Relaxed structures: P6/mmm BaAg5(11-21) on I4/mmm NbGa3(112)

1 cell of BaAg5(11-21) on 2 of NbGa3(112), with [2-1-1-3] along [1-31]; the film is strained by +1.1% and −0.9% in the plane and +0.1% along its normal. The learned potential PET-MAD placed the film on the substrate, for up to three pairs of terminations. DFT then relaxed up to 6 Å on each side of the interface, with the rest of the substrate held and the rest of the film rigid, and the same atoms of each slab alone.

The interface (25 Ag, 5 Ba, 36 Ga and 12 Nb atoms), relaxed in r2SCAN+rVV10:
78
Lattice="5.1008 5.3442 0 -5.1008 5.3442 0 0 0 38.4" pbc="T T F"
Ga -1.887 5.339 6.756
Ga 3.213 5.339 6.756
Ga 0.658 1.387 7.11
Ga 0.656 3.962 7.116
Ga 0.658 6.732 7.11
Ga 0.656 9.306 7.116
Nb -1.865 2.669 7.279
Nb -1.865 8.014 7.279
Ga -0.408 2.669 9.428
Ga -3.027 4.025 9.394
Ga 2.073 4.025 9.394
Nb -0.501 5.342 9.415
Nb 4.6 5.342 9.415
Ga -3.029 6.655 9.391
Ga 2.072 6.655 9.391
Ga -0.408 8.013 9.428
Nb 0.901 2.672 11.704
Ga -1.649 4.008 11.704
Ga 3.452 4.008 11.704
Ga -4.199 5.344 11.704
Ga 0.901 5.344 11.704
Ga -1.649 6.68 11.704
Ga 3.452 6.68 11.704
Nb 0.901 8.016 11.704
Ga -0.265 1.324 13.994
Ga 2.273 2.671 13.994
Ga -0.283 4.027 13.973
Nb -2.817 5.343 13.969
Nb 2.286 5.345 13.954
Ga -0.255 6.67 13.998
Ga 2.282 8.015 14.035
Ga -0.252 9.365 13.991
Ga 1.062 4.016 16.205
Nb -1.408 8.018 16.225
Ga 1.106 1.356 16.297
Ga -1.54 5.353 16.301
Ga 3.601 5.364 16.254
Ga 1.127 6.711 16.347
Ga 1.103 9.328 16.335
Nb -1.431 2.678 16.35
Ga 2.47 4.058 18.31
Nb 5 5.346 18.464
Nb -0.101 5.361 18.456
Ga -2.62 6.628 18.6
Ga -2.615 4.054 18.659
Ga 2.481 6.619 18.745
Ga 0.017 2.685 18.815
Ga -0.29 8.03 18.827
Ag 0.894 9.308 20.9
Ag -1.068 3.979 20.951
Ag -0.303 1.203 21.068
Ag 0.074 6.574 21.065
Ba 2.424 3.812 21.314
Ag 2.452 7.494 22.381
Ba -2.66 5.6 23.371
Ag -0.141 2.893 23.517
Ag -0.059 8.248 23.501
Ag 0.736 5.572 23.572
Ag 4.147 5.568 23.583
Ag 2.452 3.637 24.74
Ag 0.756 1.748 25.956
Ag -0.094 4.42 25.956
Ag -0.944 7.092 25.956
Ba 2.456 7.093 25.956
Ag -0.094 9.765 25.956
Ag -2.644 5.209 27.191
Ag -0.102 0.581 28.38
Ag -1.001 3.28 28.391
Ba 2.455 3.261 28.383
Ag -0.085 5.924 28.381
Ag 0.814 8.626 28.393
Ag 2.456 6.736 29.666
Ag -0.04 2.09 30.764
Ag 0.805 4.792 30.83
Ag 4.107 4.79 30.826
Ag -0.149 7.433 30.764
Ba -2.647 4.69 31.094
Ag 2.456 2.751 31.686

The strained slab of P6/mmm BaAg5(11-21) alone (25 Ag and 5 Ba atoms), relaxed in r2SCAN+rVV10:
30
Lattice="5.1008 5.3442 0 -5.1008 5.3442 0 0 0 24" pbc="T T F"
Ba 2.432 3.971 6.565
Ag -1.047 4.06 6.729
Ag 0.81 9.405 6.73
Ag -0.125 1.339 6.871
Ag -0.11 6.683 6.872
Ag 2.433 7.473 7.975
Ag -0.119 2.882 9.207
Ba -2.667 5.542 9.173
Ag 0.822 5.527 9.212
Ag 4.046 5.526 9.21
Ag -0.114 8.226 9.208
Ag 2.435 3.566 10.385
Ag 0.735 1.731 11.65
Ag -0.115 4.403 11.65
Ag -0.965 7.076 11.65
Ba 2.435 7.076 11.65
Ag -0.115 9.748 11.65
Ag -2.665 5.192 12.885
Ag -0.123 0.564 14.074
Ba 2.434 3.244 14.077
Ag -1.022 3.263 14.085
Ag -0.106 5.907 14.075
Ag 0.793 8.609 14.087
Ag 2.435 6.719 15.36
Ag -0.062 2.073 16.458
Ag 0.784 4.775 16.524
Ag 4.086 4.773 16.52
Ag -0.17 7.416 16.458
Ba -2.668 4.673 16.788
Ag 2.435 2.734 17.38

The interface (25 Ag, 5 Ba, 36 Ga and 12 Nb atoms), relaxed in r2SCAN+rVV10:
78
Lattice="5.1008 5.3442 0 -5.1008 5.3442 0 0 0 38.4" pbc="T T F"
Ga -1.887 5.339 7.001
Ga 3.213 5.339 7.001
Ga 0.658 1.387 7.355
Ga 0.656 3.962 7.361
Ga 0.658 6.732 7.355
Ga 0.656 9.306 7.361
Nb -1.865 2.669 7.525
Nb -1.865 8.014 7.525
Ga -3.027 4.025 9.639
Ga 2.073 4.025 9.639
Ga -3.029 6.655 9.637
Ga 2.072 6.655 9.637
Ga -0.408 2.669 9.673
Nb -0.501 5.342 9.66
Nb 4.6 5.342 9.66
Ga -0.408 8.013 9.673
Nb 0.901 2.672 11.95
Ga -1.649 4.008 11.95
Ga 3.452 4.008 11.95
Ga -4.199 5.344 11.95
Ga 0.901 5.344 11.95
Ga -1.649 6.68 11.95
Ga 3.452 6.68 11.95
Nb 0.901 8.016 11.95
Ga -0.277 1.33 14.214
Ga 2.285 2.677 14.239
Ga -0.267 4.028 14.216
Nb -2.812 5.347 14.218
Nb 2.29 5.349 14.216
Ga -0.24 6.675 14.237
Ga -0.253 9.372 14.225
Ga 2.286 8.019 14.282
Ga 1.069 1.338 16.464
Ga 1.076 4.009 16.48
Ga -1.467 5.351 16.514
Ga 3.59 5.369 16.54
Nb -1.391 8.04 16.472
Nb -1.419 2.672 16.593
Ga 1.134 6.711 16.617
Ga 1.11 9.333 16.55
Ga -2.623 6.786 18.548
Ga 2.483 4.094 18.611
Nb -0.117 5.344 18.747
Nb 5.047 5.34 18.746
Ga -2.622 3.993 18.803
Ga -0.048 2.668 19.124
Ga 2.49 6.611 19.081
Ga -0.216 8.021 19.116
Ag -2.641 5.775 20.782
Ag -0.927 3.776 21.408
Ag 0.737 9.121 21.362
Ag -0.209 1.102 21.471
Ag 0 6.46 21.471
Ba 2.417 3.722 21.653
Ag 2.452 7.309 22.714
Ag -0.079 8.063 23.941
Ag -0.115 2.709 23.964
Ba -2.659 5.311 24.005
Ag 0.748 5.407 23.993
Ag 4.144 5.402 23.999
Ag 2.46 3.473 25.184
Ag 0.765 1.584 26.415
Ag -0.085 4.256 26.415
Ag -0.935 6.928 26.415
Ba 2.466 6.928 26.415
Ag -0.085 9.6 26.415
Ag -2.635 5.057 27.663
Ag -0.997 3.107 28.831
Ba 2.465 3.098 28.849
Ag 0.829 8.453 28.835
Ag -0.078 0.415 28.86
Ag -0.089 5.759 28.86
Ag 2.465 6.535 30.082
Ag -0.073 1.968 31.213
Ag -0.096 7.314 31.214
Ag 0.885 4.577 31.297
Ag 4.044 4.574 31.296
Ba -2.635 4.675 31.457

The strained slab of P6/mmm BaAg5(11-21) alone (25 Ag and 5 Ba atoms), relaxed in r2SCAN+rVV10:
30
Lattice="5.1008 5.3442 0 -5.1008 5.3442 0 0 0 24" pbc="T T F"
Ag -2.656 5.855 6.591
Ba 2.443 3.982 7.146
Ag -0.942 3.877 7.468
Ag 0.728 9.222 7.468
Ag -0.038 1.239 7.556
Ag -0.174 6.583 7.557
Ag 2.445 7.309 8.64
Ba -2.656 5.4 9.838
Ag -0.133 2.732 9.934
Ag 0.827 5.362 9.884
Ag 4.063 5.362 9.883
Ag -0.077 8.076 9.935
Ag 2.446 3.439 11.106
Ag 0.746 1.573 12.344
Ag -0.104 4.245 12.344
Ag -0.954 6.917 12.344
Ba 2.446 6.917 12.344
Ag -0.104 9.589 12.344
Ag -2.655 5.045 13.593
Ag -0.098 0.404 14.79
Ag -1.017 3.096 14.76
Ba 2.446 3.087 14.778
Ag -0.108 5.748 14.79
Ag 0.809 8.442 14.764
Ag 2.446 6.524 16.011
Ag -0.093 1.957 17.142
Ag -0.116 7.303 17.144
Ag 0.866 4.566 17.227
Ag 4.024 4.563 17.225
Ba -2.655 4.664 17.386
